Relaxed surfaces of LaTh3Ru4 (P21/m)

Miller indices refer to the conventional cell with roughly a = 7.7 Å, b = 3.9 Å, c = 11.9 Å, beta = 90.1°. A slab's termination, or an adsorbate's site, needn't be the most stable one. Unless it was free, the lattice is the bulk crystal's, which may come from another functional.

A (001) slab (2 La, 8 Ru and 6 Th atoms), relaxed in r2SCAN:
16
Lattice="3.937 0 0 0 7.7255 0 0 0 24.7954" pbc="T T F"
La 0.984 0.977 7.772
Th 0.984 4.841 7.876
Ru 2.953 3.052 8.489
Ru 2.953 6.628 8.482
Ru 0.984 2.904 10.541
Ru 0.984 6.773 10.549
Th 2.953 0.964 11.024
Th 2.953 4.847 11.096
Th 0.984 2.894 13.699
Th 0.984 6.776 13.771
Ru 2.953 0.967 14.247
Ru 2.953 4.837 14.255
Ru 0.984 1.113 16.313
Ru 0.984 4.689 16.307
Th 2.953 2.899 16.919
La 2.953 6.763 17.023

A (21-2) slab (10 La, 40 Ru and 30 Th atoms), relaxed in r2SCAN:
80
Lattice="11.0309 0 0 5.3999 13.0512 0 0 0 27.2093" pbc="T T F"
Th 10.915 10.65 7.938
La 5.518 10.933 7.946
Th 12.292 7.226 8.047
Ru 9.444 7.79 8.047
Ru 13.226 9.582 7.96
Th 6.923 7.42 8.127
Ru 4.308 7.72 8.133
Ru 8.489 10.354 8.364
Ru 8.039 2.338 9.017
Th 5.689 1.826 9.14
Th 4.161 5.301 9.106
La 11.116 1.932 9.195
Ru 3.318 2.758 9.243
Ru 12.286 4.965 9.219
Th 9.531 5.268 9.222
Ru 6.957 4.812 9.539
La 13.631 12.375 10.133
Ru 5.421 11.807 10.222
Th 8.255 12.341 10.223
Ru 6.835 9.272 10.412
Ru 12.196 9.266 10.465
Th 4.011 8.774 10.609
Ru 10.949 11.909 10.552
Th 9.537 8.745 10.7
Ru 11.014 3.424 11.405
Ru 5.168 3.527 11.425
Th 12.245 6.45 11.749
La 8.223 2.86 11.772
Th 2.613 2.966 11.829
Th 6.768 6.363 11.801
Ru 9.605 5.95 12.086
Ru 3.912 6.02 12.077
Ru 15.057 10.517 12.589
Th 10.96 0.506 12.774
La 5.448 0.576 12.774
Ru 9.495 10.639 12.802
Th 6.723 10.068 12.928
Ru 7.876 13.034 12.865
Th 12.264 10.112 13.024
Ru 13.864 13.039 13.144
Ru 2.357 4.663 14.065
Th 3.957 7.59 14.185
Ru 8.345 4.668 14.345
Th 9.498 7.634 14.281
La 5.373 4.075 14.435
Th 10.892 4.145 14.435
Ru 6.726 7.063 14.407
Ru 12.195 7.185 14.62
Ru 12.309 11.682 15.132
Ru 6.616 11.752 15.123
Th 8.208 1.684 15.381
La 2.598 1.791 15.437
Th 9.453 11.339 15.408
Th 15.007 11.253 15.461
Ru 5.653 1.124 15.784
Ru 10.838 1.227 15.805
Th 6.684 8.958 16.51
Th 12.21 8.928 16.6
Ru 5.271 5.793 16.658
Ru 4.025 8.436 16.745
Ru 9.386 8.43 16.797
Th 7.966 5.361 16.987
Ru 10.8 5.895 16.988
La 2.59 5.327 17.077
Ru 9.264 12.89 17.671
Ru 7.503 1.893 17.967
La 10.736 2.719 18.014
Th 6.69 12.434 17.987
Ru 14.965 12.737 17.991
Th 5.132 2.825 18.07
Th 12.06 12.401 18.104
Ru 2.782 2.313 18.193
Ru 7.732 7.348 18.846
Ru 11.913 9.982 19.076
Th 9.298 10.282 19.083
Ru 14.026 8.12 19.25
Ru 6.776 9.912 19.162
Th 14.959 10.476 19.162
La 10.703 6.769 19.264
Th 5.306 7.052 19.271

A (211) slab (8 La, 32 Ru and 24 Th atoms), relaxed in r2SCAN:
64
Lattice="11.0309 0 0 2.7996 12.1534 0 0 0 24.7587" pbc="T T F"
Th 11.377 11.718 7.953
Ru 10.048 5.479 8.099
Th 1.536 5.74 8.087
Th 6.992 5.899 8.088
Ru 2.734 11.189 8.103
La 5.609 11.719 8.091
Ru 4.03 5.214 8.155
Ru 9.058 10.695 8.156
Th 9.873 8.233 8.528
La 5.697 2.262 8.609
Th 11.082 2.305 8.632
Ru 6.961 8.52 8.586
Ru 8.685 2.935 8.715
Th 4.226 8.215 8.666
Ru 2.563 2.83 8.861
Ru 12.626 8.771 8.928
Ru 7.049 4.587 10.393
Ru 5.816 10.511 10.366
Ru 10.856 10.578 10.496
Th 4.218 5.07 10.747
Ru 1.348 4.501 10.815
Th 9.728 5.139 10.782
Th 8.352 11.112 10.769
La 2.853 11.163 10.776
La 2.773 1.623 11.257
Th 8.323 1.626 11.253
Ru 5.733 2.163 11.258
Th 6.967 7.676 11.303
Th 12.474 7.737 11.351
Ru 4.361 8.181 11.459
Ru 10.862 2.164 11.595
Ru 9.526 8.204 11.589
Ru 4.305 3.949 13.169
Ru 2.969 9.989 13.163
Ru 9.469 3.972 13.3
Th 1.356 4.416 13.408
Th 6.863 4.477 13.455
Ru 8.097 9.99 13.501
Th 5.508 10.527 13.506
La 11.058 10.531 13.501
Ru 12.483 7.653 13.943
Th 5.479 1.041 13.99
La 10.977 0.99 13.983
Th 4.103 7.014 13.976
Th 9.613 7.084 14.012
Ru 2.975 1.575 14.263
Ru 8.014 1.642 14.393
Ru 6.781 7.566 14.365
Ru 1.204 3.383 15.831
Ru 11.267 9.323 15.898
Ru 5.146 9.218 16.043
Th 9.605 3.939 16.092
Th 2.748 9.848 16.127
La 8.134 9.892 16.149
Ru 6.87 3.633 16.173
Th 3.958 3.921 16.231
Ru 4.773 1.459 16.603
Ru 9.801 6.94 16.604
La 8.221 0.434 16.668
Ru 11.097 0.964 16.656
Th 6.838 6.254 16.67
Th 12.295 6.413 16.672
Ru 3.782 6.674 16.659
Th 2.453 0.435 16.806

A (212) slab (10 La, 40 Ru and 30 Th atoms), relaxed in r2SCAN:
80
Lattice="11.0309 0 0 -5.4211 13.0603 0 0 0 27.1918" pbc="T T F"
La 0.355 5.602 7.919
Th 5.619 5.933 7.938
Ru 7.964 6.891 7.9
Ru -0.871 8.539 8.037
Ru 4.213 9.003 8.075
Th 1.523 9.126 8.072
Th -3.86 9.302 8.085
Ru 3.235 6.426 8.361
Th 4.259 11.279 9.017
Ru 2.83 1.1 9.077
Th 0.397 1.563 9.112
Ru 8.989 0.737 9.214
La 5.644 1.709 9.214
Th -1.033 11.313 9.259
Ru -3.761 11.56 9.316
Ru 1.456 11.778 9.408
La 8.445 4.149 10.12
Th 2.96 4.2 10.259
Ru 0.177 4.699 10.265
Ru 6.953 7.31 10.409
Ru 5.653 4.66 10.495
Ru 1.563 7.243 10.455
Th -1.228 7.731 10.586
Th 4.27 7.829 10.703
Ru 5.481 13.042 11.339
Ru 5.621 0.046 11.569
Th -4.002 10.155 11.746
Th 8.311 0.51 11.843
La 2.811 0.599 11.757
Th 1.503 10.12 11.782
Ru -1.174 10.554 12.063
Ru 4.188 10.558 12.097
Ru -1.263 5.991 12.602
Th 0.041 2.94 12.728
La 5.602 2.945 12.795
Ru 4.267 5.919 12.804
Ru 2.59 3.589 12.89
Th 7.009 6.444 12.942
Ru 8.533 3.424 13.043
Th 1.467 6.465 12.986
Ru 2.697 11.969 14.149
Th -1.268 8.928 14.206
Th 4.222 8.949 14.25
Ru -2.391 11.805 14.302
Ru 6.963 9.474 14.387
La 5.629 12.448 14.397
Th 0.159 12.453 14.464
Ru 1.462 9.403 14.59
Ru 1.374 4.839 15.128
Ru 7.042 4.835 15.095
Th 8.34 1.823 15.349
La 2.809 1.734 15.435
Th 4.202 5.238 15.446
Th -1.303 5.273 15.41
Ru -0.001 2.287 15.623
Ru 5.749 2.351 15.853
Th 6.96 7.564 16.489
Th 1.428 7.662 16.606
Ru -1.364 8.15 16.737
Ru 5.578 10.733 16.697
Ru 4.278 8.083 16.783
Ru 0.022 10.694 16.927
Th -2.761 11.193 16.933
La 2.785 11.244 17.072
Ru -1.257 3.616 17.784
Ru 3.96 3.833 17.876
Th 1.232 4.08 17.933
La -0.024 0.624 17.978
Ru 7.662 1.596 17.978
Th 5.224 0.77 18.08
Ru 2.79 1.233 18.115
Th 6.971 4.114 18.174
Ru -3.036 8.968 18.831
Th 4.059 6.091 19.107
Th -1.324 6.267 19.12
Ru 7.017 6.391 19.117
Ru 1.071 6.855 19.155
Ru 3.266 8.503 19.292
Th 5.612 9.46 19.254
La -0.155 9.791 19.273

A (31-1) slab (10 La, 40 Ru and 30 Th atoms), relaxed in r2SCAN:
80
Lattice="12.4717 0 0 3.7377 13.6092 0 0 0 26.3625" pbc="T T F"
La 1.456 4.037 8.025
Ru 8.003 3.537 8.237
Th 7.073 1.187 8.415
Th 5.619 4.479 8.362
Ru 1.544 0.961 8.709
Ru 10.826 4.678 8.926
Th 10.732 2.079 8.961
Th 4.005 12.489 9.011
Ru 4.181 2.207 9.109
Ru 10.691 12.377 9.181
Th 9.591 9.81 9.53
Th 7.773 13.115 9.508
Ru 13.449 13.455 9.625
Ru 4.086 9.777 9.693
Ru 2.829 4.705 9.803
Ru 9.663 7.375 9.819
La 2.873 7.618 9.756
La 13.295 10.553 9.957
Ru 6.696 10.688 10.229
Th 6.531 8.034 10.439
Ru 12.149 8.431 10.433
Th 8.513 4.835 10.642
Ru 5.332 5.688 10.73
Ru 8.284 2.127 10.912
Th 12.229 5.628 10.927
Th 1.614 2.11 11.103
Ru 11.119 3.243 11.433
Ru 5.301 12.941 11.379
Th 5.331 2.763 11.472
Th 10.929 13.025 11.712
La 10.846 0.162 12.088
Ru 4.217 0.242 12.277
Ru 10.77 10.155 12.253
La 4.05 10.381 12.271
Ru 3.937 7.409 12.723
Th 9.693 7.814 12.698
Th 7.713 11.085 12.724
Th 2.851 5.186 13.132
Ru 9.626 5.187 13.101
Ru 13.363 11.043 13.057
Th 13.358 8.424 13.23
Ru 2.846 2.566 13.306
Ru 6.584 8.423 13.262
Th 8.497 2.524 13.638
Ru 12.272 6.2 13.64
Th 6.517 5.795 13.665
La 12.16 3.228 14.092
Ru 5.439 3.454 14.109
Ru 11.992 13.367 14.085
La 5.364 13.447 14.274
Th 5.28 0.584 14.65
Ru 5.09 10.366 14.929
Th 10.879 10.846 14.891
Ru 10.909 0.668 14.984
Th 14.595 11.499 15.26
Th 3.981 7.981 15.436
Ru 7.925 11.482 15.45
Ru 10.878 7.922 15.633
Th 7.696 8.774 15.72
Ru 4.061 5.178 15.93
Th 9.678 5.575 15.924
Ru 9.514 2.921 16.133
La 2.915 3.057 16.405
Ru 6.546 6.234 16.543
La 13.336 5.991 16.607
Ru 13.38 8.904 16.56
Ru 2.761 0.154 16.738
Ru 12.123 3.832 16.67
Th 6.618 3.799 16.833
Th 8.436 0.494 16.854
Ru 5.519 1.232 17.182
Ru 12.028 11.402 17.254
Th 12.205 1.12 17.351
Ru 5.384 8.931 17.437
Th 5.477 11.53 17.401
Ru 14.665 12.648 17.653
Th 9.137 12.423 17.948
Th 10.591 9.13 18
Ru 8.207 10.072 18.126
La 14.753 9.572 18.338

A (110) slab (6 La, 24 Ru and 18 Th atoms), relaxed in r2SCAN:
48
Lattice="8.6708 0 0 -0.0135 11.834 0 0 0 25.425" pbc="T T F"
Ru 3.617 4.617 8.026
Th 3.673 7.043 8.012
La 7.93 11.037 7.961
Ru 7.62 1.498 8.453
Th 5.102 1.422 8.61
Ru 5.097 9.94 8.696
Th 1.114 4.567 8.789
Ru 1.173 7.77 8.988
Ru 3.019 2.172 9.549
Ru 7.505 4.012 9.55
Th 7.359 7.284 9.631
Th 2.896 10.473 9.556
Ru 4.858 7.801 10.393
Th 4.776 4.657 10.544
Ru 0.439 9.904 10.524
La 0.488 1.303 10.79
Ru 6.369 1.973 11.117
La 6.399 10.599 11.26
Th 2.098 7.225 11.416
Ru 2.136 4.097 11.582
Th 3.908 1.426 12.211
Ru 3.709 9.941 12.164
Th 8.175 4.54 12.267
Ru 8.081 7.794 12.39
Ru 5.672 4.036 13.035
Th 5.578 7.29 13.158
Th 1.175 10.404 13.214
Ru 1.373 1.889 13.261
Ru 2.947 7.733 13.843
Th 2.984 4.605 14.009
La 7.354 1.231 14.165
Ru 7.384 9.857 14.308
La 4.594 10.527 14.635
Ru 4.644 1.925 14.901
Th 0.306 7.173 14.881
Ru 0.225 4.029 15.032
Th 6.394 4.546 15.794
Th 2.186 1.357 15.869
Ru 6.248 7.818 15.875
Ru 2.064 9.658 15.876
Ru 3.909 4.06 16.437
Th 3.968 7.263 16.636
Ru 8.656 1.89 16.729
Th 8.651 10.408 16.815
Ru 6.133 10.332 16.972
Th 1.409 4.787 17.413
Ru 1.465 7.213 17.399
La 5.823 0.793 17.464

A (310) slab (10 La, 40 Ru and 30 Th atoms), relaxed in r2SCAN:
80
Lattice="11.834 0 0 0.0099 14.1131 0 0 0 25.8827" pbc="T T F"
La 1.096 7.271 7.809
Th 4.954 0.446 7.899
Ru 7.473 0.382 7.999
Ru 9.838 7.169 8.298
Th 10.303 4.675 8.358
Th 7.304 11.976 8.439
Ru 1.871 5.024 8.649
Ru 4.197 12.145 8.606
Th 1.393 2.257 8.996
Th 4.695 9.39 8.988
Ru 9.765 2.324 9.055
Ru 7.765 9.434 9.092
Ru 2.167 14.051 9.242
La 10.492 13.665 9.333
Th 7.282 6.664 9.429
Ru 4.037 6.781 9.543
La 1.35 11.044 9.765
Th 4.635 4.116 9.912
Ru 9.825 11.317 9.898
Ru 7.737 4.164 9.981
Ru 1.908 8.615 10.17
Ru 4.15 1.589 10.312
Th 10.499 8.547 10.506
Th 7.243 1.358 10.596
Ru 9.927 5.955 10.854
Th 1.257 5.713 11.066
Th 4.624 12.762 11.109
Ru 7.777 12.794 11.219
Ru 1.971 2.939 11.637
La 10.486 2.98 11.604
Ru 4.046 10.032 11.575
Th 7.263 10.057 11.637
La 1.353 0.271 12.077
Th 4.566 7.332 12.091
Ru 7.821 7.298 12.3
Ru 9.912 0.152 12.429
Ru 4.052 4.584 12.704
Th 7.259 4.64 12.662
Th 10.508 11.689 12.722
Ru 1.886 11.549 12.81
Ru 9.958 9.153 13.073
Th 4.575 1.95 13.221
Ru 7.782 2.006 13.179
Th 1.336 9.014 13.161
Ru 1.922 6.438 13.454
Ru 4.023 13.404 13.582
La 10.481 6.319 13.806
Th 7.278 13.37 13.791
Ru 9.863 3.651 14.246
Th 4.581 10.646 14.246
La 1.348 3.609 14.278
Ru 7.798 10.671 14.307
Ru 4.067 7.908 14.664
Th 10.577 0.876 14.816
Th 7.22 7.941 14.773
Ru 1.907 0.634 15.029
Th 4.591 5.231 15.287
Th 1.344 12.156 15.376
Ru 7.684 5 15.571
Ru 9.935 12.087 15.713
Ru 4.097 2.426 15.902
Th 7.199 2.474 15.97
Ru 2.019 9.386 15.985
La 10.494 9.659 16.117
Ru 7.807 13.922 16.34
Th 4.562 14.038 16.454
Ru 9.677 6.652 16.64
La 1.352 7.038 16.55
Ru 2.069 4.265 16.827
Ru 4.079 11.268 16.79
Th 10.441 4.332 16.886
Th 7.149 11.313 16.894
Ru 9.963 1.566 17.233
Ru 7.647 8.557 17.277
Th 4.54 8.727 17.444
Th 1.531 1.914 17.524
Ru 2.006 13.534 17.584
Ru 4.361 6.208 17.883
Th 6.88 6.144 17.984
La 10.748 13.431 18.074

A (21-1) slab (8 La, 32 Ru and 24 Th atoms), relaxed in r2SCAN with the first 32 atoms held:
64
Lattice="11.0309 0 0 -2.8208 12.1485 0 0 0 24.8154" pbc="T T F"
Ru 5.328 2.853 10.506
Ru 1.264 8.812 10.642
Ru 0.01 2.855 10.712
Ru 6.784 8.787 10.652
Th 2.673 2.246 10.754
La 8.196 2.24 10.764
Th -1.492 8.282 10.766
Th 4.03 8.325 10.763
Th 1.272 5.736 11.364
Th 6.78 5.693 11.366
Ru -0.231 11.164 11.417
La 2.614 11.779 11.366
Th 8.138 11.773 11.376
Ru 4.026 5.231 11.477
Ru 9.546 5.207 11.487
Ru 5.482 11.166 11.624
Ru 2.518 3.476 13.192
Ru -1.546 9.435 13.328
Ru 3.974 9.411 13.338
Th -0.138 2.869 13.44
La 5.386 2.863 13.45
Ru 8.231 3.478 13.398
Th 1.22 8.949 13.449
Th 6.728 8.906 13.452
Th 9.493 6.36 14.049
Th 8.148 0.248 14.061
La 2.625 0.253 14.052
Th 3.97 6.317 14.052
Ru 7.99 11.787 14.103
Ru 6.736 5.83 14.173
Ru 1.216 5.855 14.163
Ru 2.672 11.789 14.31
Th 5.68 1.658 8.005
La -0.003 1.621 8.122
Ru 8.086 2.216 8.058
Th 1.439 7.593 8.094
Th 7.058 7.637 8.137
Ru 3.959 8.032 8.13
Ru -1.493 8.174 8.113
Ru 3.321 2.562 8.227
Th 4.156 5.173 8.641
Th 9.671 5.125 8.699
Ru 2.448 10.505 8.714
Th 0.046 11.1 8.675
La 5.519 11.131 8.661
Ru 1.283 4.67 8.844
Ru 7.013 4.665 8.872
Ru 8.331 10.626 8.941
Ru -0.331 4.016 15.875
Ru 0.987 9.977 15.943
Ru 6.717 9.972 15.972
Th 7.955 3.542 16.14
Ru 5.552 4.137 16.101
Th -1.671 9.517 16.116
La 2.482 3.511 16.155
Th 3.844 9.469 16.174
Ru 4.679 12.08 16.588
La 10.824 0.872 16.693
Ru 9.493 6.467 16.702
Ru 4.041 6.61 16.685
Th 0.942 7.005 16.678
Th 6.561 7.049 16.721
Ru 2.735 0.277 16.758
Th 5.141 0.836 16.811

A (101) slab (4 La, 16 Ru and 12 Th atoms), relaxed in r2SCAN:
32
Lattice="3.937 0 0 0 14.1407 0 0 0 28.4415" pbc="T T F"
Th 2.953 1.924 8.231
Ru 2.953 5.284 8.562
Th 0.984 6.863 9.139
Ru 0.984 3.498 9.274
La 2.953 10.77 9.377
Ru 2.953 13.986 9.682
Ru 0.984 12.086 10.622
Ru 2.953 7.658 10.879
Th 0.984 1.131 11.094
Th 2.953 4.36 11.219
Ru 0.984 5.986 12.317
La 0.984 9.295 12.266
Th 2.953 12.562 12.722
Ru 2.953 1.794 13.061
Ru 0.984 14.013 13.935
Th 2.953 6.669 14.135
Th 0.984 3.243 14.306
Ru 2.953 10.04 14.506
Ru 0.984 8.117 15.381
Th 0.984 11.491 15.72
Ru 2.953 3.926 16.124
La 2.953 0.617 16.175
Th 0.984 5.552 17.223
Th 2.953 8.781 17.347
Ru 0.984 2.254 17.563
Ru 2.953 11.967 17.82
Ru 0.984 10.066 18.759
La 0.984 13.283 19.064
Ru 2.953 6.414 19.168
Th 2.953 3.049 19.303
Ru 0.984 4.628 19.88
Th 0.984 7.988 20.211

A (311) slab (10 La, 40 Ru and 30 Th atoms), relaxed in r2SCAN:
80
Lattice="12.4717 0 0 -3.719 13.6143 0 0 0 26.2048" pbc="T T F"
Th 6.089 0.958 7.966
La 1.823 1.335 8.117
Ru 11.929 0.414 8.169
Th 9.05 11.604 8.356
Ru 2.342 12.143 8.419
Ru 8.943 1.756 8.631
Th 5.418 12.899 8.919
Th 3.627 9.551 8.984
Ru 9.123 9.294 9.106
Ru -0.304 12.783 9.137
La 10.259 6.496 9.175
Th -0.158 10.057 9.415
Ru 10.073 4.187 9.647
Ru 3.659 6.689 9.565
Ru 6.325 10.252 9.61
Ru 1.161 8.026 9.7
Th 4.699 4.396 9.862
Ru 4.721 1.741 10.019
Th 6.631 7.487 9.972
La 1.031 4.848 10.246
Ru 7.649 5.269 10.354
Th 11.459 1.72 10.553
Ru 7.803 12.688 10.638
Ru 2.146 2.677 10.71
Th 7.776 2.337 10.929
Th 2.2 12.602 11.05
Th -1.51 13.309 11.359
Ru 2.356 9.865 11.45
La 9.047 9.94 11.632
Ru 5.229 13.469 11.779
Th 3.443 7.302 12.097
Th 5.365 10.671 12.053
Ru 9.068 6.956 12.236
Ru -0.294 10.721 12.237
La -0.293 7.98 12.442
Ru 3.544 4.438 12.622
Th 10.239 4.699 12.614
Ru 6.467 8.035 12.853
Ru 10.376 2.069 12.954
Th 4.631 2.113 13.075
Th 6.607 5.349 13.13
Ru 0.862 5.394 13.25
Ru 1.052 13.042 13.352
Th 0.999 2.763 13.591
Ru 7.694 3.025 13.583
La 7.812 13.097 13.763
Ru 2.17 0.507 13.969
Ru 7.813 10.356 13.968
Th 7.795 0.161 14.107
Th 2.155 10.406 14.152
Ru 2.29 7.607 14.426
La -1.528 11.137 14.573
Th 9.03 7.768 14.845
Ru 5.163 11.212 14.754
Th 5.319 8.474 15.155
Th 3.462 5.125 15.276
Ru 9.093 4.786 15.495
Ru -0.284 8.388 15.567
Th -0.221 5.742 15.651
Ru 3.59 2.193 15.85
La 10.207 2.615 15.959
Ru 6.518 5.722 16.186
Th 0.888 13.59 16.233
Th 6.54 3.066 16.342
Ru 6.358 13.051 16.505
Ru 7.579 0.773 16.64
Ru 1.165 3.275 16.558
Ru 1.194 10.825 16.595
Th 7.677 11.02 16.789
La 0.979 0.967 17.03
Ru 7.823 8.294 17.068
Ru -1.604 11.783 17.099
Th 3.892 11.525 17.221
Th 2.102 8.177 17.285
Ru 2.296 5.706 17.574
Ru 5.177 8.934 17.785
Th -1.53 9.472 17.849
Ru -0.691 7.048 18.036
La 9.416 6.127 18.088
Th 5.149 6.505 18.239

A (10-1) slab (4 La, 16 Ru and 12 Th atoms), relaxed in r2SCAN:
32
Lattice="3.937 0 0 0 14.1242 0 0 0 28.4253" pbc="T T F"
La 0.984 12.836 8.116
Ru 0.984 9.504 8.455
Th 2.953 7.974 9.101
Ru 2.953 11.292 9.232
Th 0.984 4.312 9.484
Ru 0.984 1.092 10.015
Ru 2.953 2.964 10.618
Ru 0.984 6.902 10.905
Th 0.984 10.418 11.136
Th 2.953 13.718 11.073
Ru 2.953 8.752 12.085
Th 2.953 5.557 12.358
Th 0.984 2.257 12.741
Ru 0.984 13.064 12.972
Ru 2.953 0.797 14.053
La 0.984 8.225 14.168
La 2.953 11.589 14.257
Ru 0.984 4.893 14.372
Ru 2.953 6.75 15.453
Th 2.953 3.432 15.685
Th 0.984 0.133 16.067
Ru 0.984 11.062 16.341
Th 2.953 9.395 17.289
Th 0.984 6.095 17.352
Ru 2.953 12.912 17.52
Ru 0.984 2.726 17.807
Ru 2.953 4.598 18.411
Th 2.953 1.378 18.941
Ru 0.984 8.522 19.193
Th 0.984 11.84 19.324
Ru 2.953 10.31 19.97
La 2.953 6.978 20.31

A (11-1) slab (8 La, 32 Ru and 24 Th atoms), relaxed in r2SCAN:
64
Lattice="8.6708 0 0 -1.801 12.341 0 0 0 28.9995" pbc="T T F"
Ru 4.716 8.397 7.771
Th 3.654 6.164 7.972
Th 2.718 9.696 8.559
La 2.042 0.645 8.712
Ru 0.934 7.196 8.712
Ru 3.328 3.993 9.063
Th 0.764 4.291 9.285
Ru 8.026 1.499 9.525
Th 7.211 7.122 9.523
Ru 0.442 9.836 9.602
La 6.265 10.725 10.116
Th 5.653 1.211 10.232
Ru 4.713 7.79 10.376
Ru 7.258 4.033 10.476
Ru 3.138 1.869 10.687
Th 2.016 7.37 11.208
Ru 3.854 10.383 11.151
Th 4.771 4.839 11.269
Ru 2.217 4.314 11.833
Th 1.258 11.119 11.823
Ru -0.481 8.298 11.894
La 0.394 1.608 12.011
Ru 6.241 2.496 12.736
Th -0.46 5.166 12.837
Th 5.615 8.086 12.899
Ru -1.175 10.807 12.982
Ru 2.939 8.818 13.533
La 4.655 11.69 13.537
Th 3.848 2.097 13.677
Ru 5.571 5.008 13.883
Ru 1.479 3.014 14.399
Th 2.927 5.74 14.487
Th 0.367 8.591 14.512
Ru 1.816 11.317 14.601
Ru 6.395 9.323 15.116
Th -0.554 12.234 15.322
La 7.311 2.641 15.462
Ru 0.356 5.513 15.466
Ru 4.47 3.524 16.017
Th 6.35 6.245 16.1
Th 3.754 9.165 16.163
Ru 5.724 11.835 16.264
La 4.702 0.382 16.989
Ru 3.776 6.033 17.106
Th 2.037 3.212 17.177
Ru 1.077 10.017 17.167
Th 7.195 9.493 17.73
Ru -0.56 3.948 17.849
Th 1.279 6.961 17.791
Ru 1.958 0.121 18.312
Ru 4.708 10.298 18.524
Ru 7.253 6.541 18.624
Th 8.114 0.779 18.767
La 5.701 3.606 18.883
Ru 2.853 4.495 19.398
Ru 5.74 0.491 19.475
Th 4.754 7.209 19.476
Th 2.53 10.04 19.714
Ru -0.034 10.338 19.936
La 3.054 1.345 20.288
Ru 2.361 7.136 20.287
Th 0.576 4.635 20.44
Th -0.359 8.167 21.027
Ru 7.25 5.934 21.229
